Relaxed point defects in Ca2TiO4 (I4/mmm)

Each is one defect in a periodic cell, named by the atoms that it adds and removes. Nearby atoms may have rearranged, and its site needn't be the most stable one. Unless it was free, the lattice is the bulk crystal's, which may come from another functional.

One interstitial H atom (Ca18HO36Ti9, atomic moments summing to 0.7 μB), loosely relaxed in r2SCAN:
64
Lattice="-5.7262 -5.7262 -5.9434 -5.7262 5.7262 -5.9434 5.7262 -5.7262 -5.9434" pbc="T T T"
O -5.713 -5.505 -15.92
O -3.79 -7.344 -13.893
O -3.623 -3.809 -13.761
Ca -1.901 -5.72 -13.658
Ca -9.527 -1.893 -13.663
Ca -5.727 -1.888 -13.665
Ca -1.904 -1.932 -13.656
O -5.725 -3.79 -12.033
O -1.91 -7.681 -11.924
Ti -7.633 -0.002 -11.878
Ti -3.799 -3.825 -11.842
Ti -0.008 -3.826 -11.841
O -7.656 -1.906 -11.792
O -3.808 -5.73 -11.734
O -0.051 -5.729 -11.715
O -3.801 -1.899 -11.701
O -0.019 -1.903 -11.723
O -1.913 -3.801 -11.532
Ca -1.899 -9.548 -10.18
Ca -1.929 -5.882 -10.19
Ca -5.731 -5.675 -10.164
Ca -5.75 -1.996 -10.164
Ca -1.896 -1.749 -10.184
O 0.001 -7.871 -9.98
O -7.644 0.195 -9.984
O -3.815 0.247 -9.978
O -7.636 -3.801 -9.911
O -4.193 -3.836 -9.851
O 0.377 -3.813 -9.852
H -1.927 -3.815 -9.027
O -1.89 -5.975 -7.971
O -1.914 -1.654 -7.967
O 1.935 -6.019 -7.943
O -5.737 -1.629 -7.948
O -1.919 1.897 -7.93
O -5.924 1.903 -7.819
Ca -3.805 -3.799 -7.683
Ca -0.031 -3.843 -7.686
Ca 3.826 -3.842 -7.685
Ca -3.797 -0.02 -7.724
Ca -0.003 -0.028 -7.715
O -5.707 -3.813 -6.264
O 1.889 -3.818 -6.285
O -1.925 -3.814 -6.216
O -3.823 1.9 -6.087
Ti -5.708 -5.733 -5.991
O -3.817 -5.698 -6.028
O -0.004 -5.701 -5.998
Ti 1.904 -5.734 -5.983
O 3.818 -5.668 -5.967
Ti -5.713 -1.914 -5.988
O -3.816 -1.884 -6
O -0.002 -1.926 -6.016
Ti 1.903 -1.925 -6.006
Ti -1.903 1.9 -6.016
Ti -1.903 -1.925 -5.931
O -1.891 0.003 -5.828
Ca -3.827 -3.823 -4.172
Ca 0.022 -3.823 -4.172
Ca -3.803 0.068 -4.223
Ca -3.798 3.739 -4.217
O -1.901 -2.113 -4.039
O 1.911 -2.128 -4.04
O -0.042 -0.284 -2.001

One O vacancy (Ca18O35Ti9, charge +2), relaxed in r2SCAN:
62
Lattice="-5.7262 -5.7262 -5.9434 -5.7262 5.7262 -5.9434 5.7262 -5.7262 -5.9434" pbc="T T T"
O -3.99 -7.455 -13.902
O -3.988 -3.989 -13.9
Ca -2.123 -5.727 -13.662
Ca -5.723 -2.127 -13.662
Ca -1.931 -1.938 -13.629
Ca -5.724 -5.726 -13.486
O -1.917 -7.618 -12.004
O -1.917 -3.84 -12.006
O -7.616 -1.923 -12.004
O -3.835 -1.921 -12.001
Ti -3.819 -7.632 -11.834
Ti -7.626 -3.824 -11.825
Ti -3.819 -3.823 -11.829
O -3.839 -5.728 -11.746
O -5.723 -3.842 -11.744
O 0 -9.603 -11.479
O 0.006 -1.857 -11.483
O -9.596 0 -11.483
O -1.849 -0.007 -11.479
Ca -9.43 -2.015 -10.188
Ca -2.009 -2.022 -10.187
Ca -1.844 -5.727 -10.103
Ca -5.725 -1.845 -10.102
O 0.004 -7.349 -9.97
O -0.005 -4.099 -9.968
O -7.35 0.001 -9.971
O -4.1 0.005 -9.972
O -7.75 -3.696 -9.924
O -3.689 -3.699 -9.927
O -1.737 -1.732 -7.956
O -1.733 1.731 -7.955
O -2.385 -5.734 -7.885
O 2.391 -5.733 -7.885
O -5.721 -2.389 -7.883
O -5.72 2.382 -7.881
Ca -3.792 -3.799 -7.686
Ca 3.802 -3.801 -7.687
Ca 0.005 -3.601 -7.718
Ca -3.598 -0.002 -7.718
Ca -3.786 3.785 -7.687
O 0.003 -5.727 -6.387
O -5.723 -0.002 -6.384
O -1.888 -3.809 -6.068
O 1.9 -3.809 -6.067
O -3.803 -1.893 -6.055
O -3.803 1.882 -6.055
Ti -1.888 -5.727 -6.028
Ti 1.896 -5.728 -6.025
Ti -5.724 -1.894 -6.023
Ti -5.723 1.89 -6.025
Ti -1.901 -1.905 -5.887
O 0.003 -1.894 -5.809
O -1.881 -0.003 -5.794
Ca 0.001 -3.875 -4.158
Ca -3.704 -3.71 -4.246
Ca 3.707 -3.714 -4.245
Ca -3.881 0.003 -4.158
Ca 0.007 -0.01 -4.197
O -2.013 -2.04 -3.983
O 2.022 -2.03 -3.986
O 0 -0.002 -1.888
Ti 0.004 -0.003 -0.074

One O vacancy (Ca18O35Ti9, charge +2), loosely relaxed in HSE06:
62
Lattice="-5.7262 -5.7262 -5.9434 -5.7262 5.7262 -5.9434 5.7262 -5.7262 -5.9434" pbc="T T T"
O -3.984 -7.461 -13.888
O -3.985 -3.987 -13.887
Ca -2.124 -5.727 -13.657
Ca -5.724 -2.129 -13.658
Ca -1.931 -9.519 -13.64
Ca -9.507 -1.943 -13.641
Ca -1.936 -1.941 -13.639
Ca -5.724 -5.727 -13.468
O -1.914 -7.625 -12.001
O -1.914 -3.832 -12.003
O -7.62 -1.92 -12.001
O -3.829 -1.92 -11.997
Ti -3.814 -7.637 -11.832
Ti -7.631 -3.819 -11.824
Ti -3.815 -3.82 -11.826
O -3.838 -5.729 -11.746
O -5.723 -3.844 -11.744
O -0.001 -9.607 -11.486
O 0.006 -1.85 -11.489
O -9.602 -0.001 -11.489
O -1.845 -0.005 -11.487
Ca -9.437 -2.009 -10.196
Ca -2.001 -2.013 -10.197
Ca -1.835 -5.73 -10.096
Ca -5.725 -1.838 -10.095
O 0.004 -7.354 -9.979
O -0.004 -4.1 -9.977
O -7.352 0 -9.98
O -4.098 0.003 -9.98
O -7.754 -3.692 -9.937
O -3.687 -3.698 -9.938
O -2.376 -5.731 -7.873
O 2.382 -5.733 -7.873
O -5.719 -2.378 -7.872
O -1.74 -1.737 -7.942
O -1.737 1.737 -7.942
O -5.721 2.376 -7.87
O -5.725 -5.725 -7.825
Ca -3.786 -3.791 -7.696
Ca 0.006 -3.6 -7.713
Ca -3.595 0.001 -7.715
O 0.003 -5.728 -6.375
O -5.723 -0.002 -6.372
O -1.896 -3.812 -6.064
O 1.905 -3.812 -6.064
O -3.806 -1.899 -6.052
O -3.806 1.89 -6.054
Ti -5.723 -5.728 -6.03
Ti -1.888 -5.728 -6.028
Ti 1.896 -5.728 -6.026
Ti -5.724 -1.894 -6.025
Ti -5.722 1.892 -6.027
Ti -1.905 -1.91 -5.886
O 0.003 -1.893 -5.81
O -1.881 -0.003 -5.796
Ca -3.714 -3.721 -4.254
Ca 3.715 -3.721 -4.252
Ca 0.002 -3.886 -4.152
Ca -3.89 0.002 -4.153
Ca 0.007 -0.012 -4.207
O -2.02 -2.044 -3.996
O 2.027 -2.036 -3.998

One O vacancy (Ca18O35Ti9, charge +1, atomic moments summing to 0.8 μB), loosely relaxed in HSE06:
62
Lattice="-5.7262 -5.7262 -5.9434 -5.7262 5.7262 -5.9434 5.7262 -5.7262 -5.9434" pbc="T T T"
O -3.986 -7.455 -13.909
O -3.991 -3.996 -13.908
Ca -2.131 -5.726 -13.655
Ca -5.723 -2.145 -13.656
Ca -1.929 -9.521 -13.642
Ca -1.937 -1.947 -13.644
Ca -5.723 -5.727 -13.476
O -1.91 -7.63 -12.009
O -1.912 -3.824 -12.015
O -7.624 -1.921 -12.013
O -3.827 -1.919 -12.009
Ti -3.817 -3.825 -11.823
O -3.827 -5.73 -11.743
O -5.723 -3.841 -11.742
O -0.002 -9.615 -11.49
O 0.01 -1.846 -11.486
O -9.605 0.002 -11.494
O -1.839 -0.011 -11.494
Ca -9.43 -2.003 -10.208
Ca -2.001 -2.019 -10.208
Ca -1.825 -5.73 -10.109
Ca -5.721 -1.83 -10.107
O 0.006 -7.353 -9.971
O -0.001 -4.109 -9.97
O -7.346 -0.005 -9.974
O -4.099 0.005 -9.974
O -7.764 -3.687 -9.933
O -3.68 -3.69 -9.935
O -1.731 -1.731 -7.965
O -1.731 1.728 -7.964
O -2.379 -5.736 -7.895
O 2.388 -5.735 -7.895
O -5.72 -2.383 -7.892
O -5.72 2.376 -7.89
Ca -3.785 -3.795 -7.7
Ca 0.005 -3.593 -7.713
Ca -3.586 -0.002 -7.711
Ca -3.78 3.777 -7.7
O 0.004 -5.729 -6.386
O -5.722 -0.004 -6.377
O -1.897 -3.816 -6.077
O 1.911 -3.815 -6.081
O -3.806 -1.909 -6.066
O -3.807 1.895 -6.065
Ti -1.889 -5.73 -6.045
Ti 1.898 -5.732 -6.044
Ti -5.722 -1.899 -6.038
Ti -5.721 1.89 -6.038
Ti -1.902 -1.911 -5.889
Ti 1.911 -1.911 -5.891
Ti -1.901 1.9 -5.877
O 0.005 -1.899 -5.812
O -1.89 -0.005 -5.795
Ca -3.714 -3.717 -4.265
Ca 3.71 -3.731 -4.266
Ca 0.003 -3.895 -4.164
Ca -3.896 -0.005 -4.165
Ca 0.007 -0.02 -4.215
O -2.022 -2.053 -3.995
O 2.033 -2.048 -3.996
O 0.003 -0.003 -1.892
Ti 0.004 -0.005 -0.091

One interstitial Ag atom (AgCa18O36Ti9, charge +1), loosely relaxed in r2SCAN:
64
Lattice="-5.7262 -5.7262 -5.9434 -5.7262 5.7262 -5.9434 5.7262 -5.7262 -5.9434" pbc="T T T"
O -5.794 -5.486 -15.923
O -3.952 -7.325 -13.873
O -4.124 -3.799 -13.805
Ca -1.922 -1.815 -13.656
Ca -1.913 -5.797 -13.645
Ca -5.787 -5.631 -13.625
Ca -5.817 -1.995 -13.618
O -1.907 -3.787 -12.353
O -1.91 -7.773 -12.083
Ti -3.789 -3.803 -11.963
O -7.648 -1.902 -11.891
Ti -7.636 0.005 -11.858
O -5.724 -3.858 -11.777
O -5.716 -0.019 -11.834
O -3.632 -5.708 -11.707
O -0.18 -5.71 -11.707
O -3.7 -1.902 -11.701
O -0.1 -1.897 -11.71
Ca -1.903 -9.542 -10.155
Ca -5.519 -5.692 -10.156
Ca -1.904 -6.391 -10.135
Ca -5.708 -1.953 -10.148
Ca -1.886 -1.227 -10.071
O -0.109 -7.845 -9.965
O -7.683 0.125 -9.955
O -3.713 0.241 -9.963
O -3.999 -3.799 -9.81
O 0.176 -3.792 -9.822
O -7.628 -3.468 -9.811
Ag -1.912 -3.816 -9.712
O -1.854 -5.921 -7.952
O 1.9 -5.945 -7.933
O -5.584 -1.578 -7.933
O -5.414 1.924 -7.864
O -1.916 -1.542 -7.824
O -1.906 1.802 -7.798
Ca 3.797 -3.885 -7.664
Ca -3.752 0.099 -7.677
Ca -3.73 3.727 -7.678
Ca -0.011 -3.834 -7.595
Ca -3.783 -3.739 -7.583
O -5.667 -3.801 -6.268
O -1.888 -3.8 -6.217
O 1.831 -3.802 -6.225
Ti -5.699 -5.726 -6.054
Ti -5.706 -1.899 -6.075
Ti 1.882 -1.901 -6.071
O -3.825 -5.716 -5.983
Ti 1.883 -5.733 -6.007
O 3.817 -5.583 -6.037
Ti -5.754 1.929 -6.02
O -3.827 -1.858 -5.852
Ti -1.904 -1.885 -5.796
O 0.011 -1.825 -5.843
O -3.82 1.863 -5.828
Ti -1.911 1.896 -5.788
O -1.917 0.007 -5.451
Ca -3.915 -3.816 -4.173
Ca 0.102 -3.801 -4.173
Ca -4.032 0.02 -4.214
Ca -3.835 3.798 -4.211
O -1.914 -2.343 -3.954
O 2.026 -2.11 -4.013
O -0.04 -0.259 -2.011

One interstitial Ag atom (AgCa18O36Ti9, charge +3), loosely relaxed in r2SCAN:
64
Lattice="-5.7262 -5.7262 -5.9434 -5.7262 5.7262 -5.9434 5.7262 -5.7262 -5.9434" pbc="T T T"
O -5.739 -5.495 -15.856
O -3.647 -7.542 -13.923
O -3.621 -3.682 -13.804
O -7.667 -3.508 -13.813
Ca -1.952 -9.37 -13.705
Ca -9.435 -1.843 -13.657
Ca -1.921 -1.826 -13.671
Ca -1.92 -5.758 -13.632
Ca -5.696 -5.611 -13.588
Ca -5.861 -1.856 -13.647
Ti -3.819 -3.762 -11.984
O -1.919 -7.701 -11.932
O -3.946 -5.714 -11.904
Ti -7.658 -3.776 -11.867
O -5.693 -3.728 -11.934
O -9.582 -0.085 -11.921
O -5.729 -0.135 -11.751
O 0.135 -5.724 -11.727
O -3.523 -1.903 -11.671
O -0.342 -1.896 -11.734
Ti -7.65 -0.005 -11.689
O -1.923 -4.26 -11.6
O -7.652 -1.928 -11.55
Ca -1.943 -9.421 -10.173
Ca -5.688 -5.715 -10.17
Ca -5.554 -1.923 -10.15
Ca -1.903 -6.253 -10.147
Ca -1.896 -1.017 -10.098
O -0.053 -7.819 -9.982
O -7.847 0.205 -9.874
O -3.76 0.27 -9.895
O -3.97 -3.821 -9.803
O 0.051 -3.689 -9.797
Ag -1.962 -3.568 -9.729
O -1.99 -2.305 -8.178
O 1.743 -5.949 -7.917
O -1.883 -5.842 -7.894
O -5.803 -1.619 -7.947
O -5.891 1.908 -7.835
Ca -3.973 0.082 -7.658
Ca -0.104 -3.911 -7.553
Ca -3.718 -3.892 -7.528
O -1.981 -0.024 -6.358
O -5.671 -3.81 -6.27
Ti -5.743 -5.682 -6.153
O -0.05 -1.878 -6.181
Ti 1.882 -5.691 -6.072
O 3.788 -5.466 -6.102
O 1.747 -3.813 -6.135
Ti 1.859 -1.88 -6.08
O -3.794 -1.996 -6.004
Ti -5.701 -1.882 -6.027
Ti -5.742 1.965 -5.986
O -1.854 -3.825 -5.918
Ti -1.91 -1.878 -5.857
O -3.879 2.026 -5.899
Ca -3.97 -3.846 -4.197
Ca 0.141 -3.807 -4.194
Ca -3.784 0.022 -4.213
Ca -4.017 3.954 -4.223
O 1.88 -1.995 -4.061
O -1.851 -1.678 -4.053
O -1.86 1.514 -4.033
O 0.062 -0.305 -2.014

One interstitial Ag atom (AgCa18O36Ti9, charge +2, atomic moments summing to 0.9 μB), relaxed in r2SCAN:
64
Lattice="-5.7262 -5.7262 -5.9434 -5.7262 5.7262 -5.9434 5.7262 -5.7262 -5.9434" pbc="T T T"
O -5.75 -5.537 -15.943
O -3.936 -7.276 -13.852
O -3.708 -3.861 -13.763
Ca -1.916 -5.741 -13.653
Ca -5.641 -1.958 -13.593
Ca -1.923 -1.871 -13.635
O -7.624 -1.87 -12.204
O -1.909 -7.822 -12.051
O -5.698 -3.89 -11.886
Ti -3.799 -3.831 -11.899
O -3.968 -1.875 -11.783
Ti -7.639 0.003 -11.835
O -1.909 -3.373 -11.682
O -3.524 -5.697 -11.646
O -0.294 -5.693 -11.643
Ca -5.538 -5.701 -10.155
Ca -1.904 -6.56 -10.085
Ca -5.743 -1.922 -10.142
Ca -1.887 -1.381 -10.146
O -7.709 -0.105 -9.989
O -3.745 0.192 -9.976
O -0.047 -7.891 -9.917
O -7.641 -3.411 -9.925
O -4.036 -3.775 -9.783
O 0.235 -3.756 -9.792
Ag -1.897 -4.024 -9.63
O -1.828 -5.527 -8.075
O 1.959 -5.933 -7.945
O -1.897 -1.701 -7.881
O -5.63 -1.528 -7.923
O -1.895 1.631 -7.846
O -5.854 1.865 -7.829
Ca 3.81 -3.969 -7.728
Ca -3.713 0.003 -7.707
Ca -0.09 0.006 -7.71
Ca -3.734 -3.702 -7.55
Ca -3.897 3.756 -7.64
Ca -0.059 -3.755 -7.546
O -5.652 -3.782 -6.263
O 1.841 -3.785 -6.235
Ti -5.686 -5.728 -6.051
O -3.797 -5.633 -6.095
Ti -5.721 -1.906 -6.102
Ti 1.902 -1.911 -6.091
Ti 1.871 -5.731 -6.01
O 3.816 -5.646 -6
O -1.912 -3.771 -6.031
O -3.844 1.84 -5.968
Ti -5.746 1.897 -5.965
O -0.02 -5.619 -5.944
O -3.837 -1.762 -5.899
O 0.019 -1.774 -5.855
Ti -1.908 1.887 -5.902
O -5.578 3.854 -5.852
Ti -1.906 -1.878 -5.76
O -1.91 0.037 -5.513
Ca 3.826 -3.9 -4.213
Ca -3.909 -3.793 -4.182
Ca 0.111 -3.774 -4.179
Ca -4.011 0.012 -4.211
Ca -3.815 3.815 -4.191
O 1.972 -2.161 -3.956
O -1.942 -2.233 -3.938
O -0.128 -0.222 -2.027
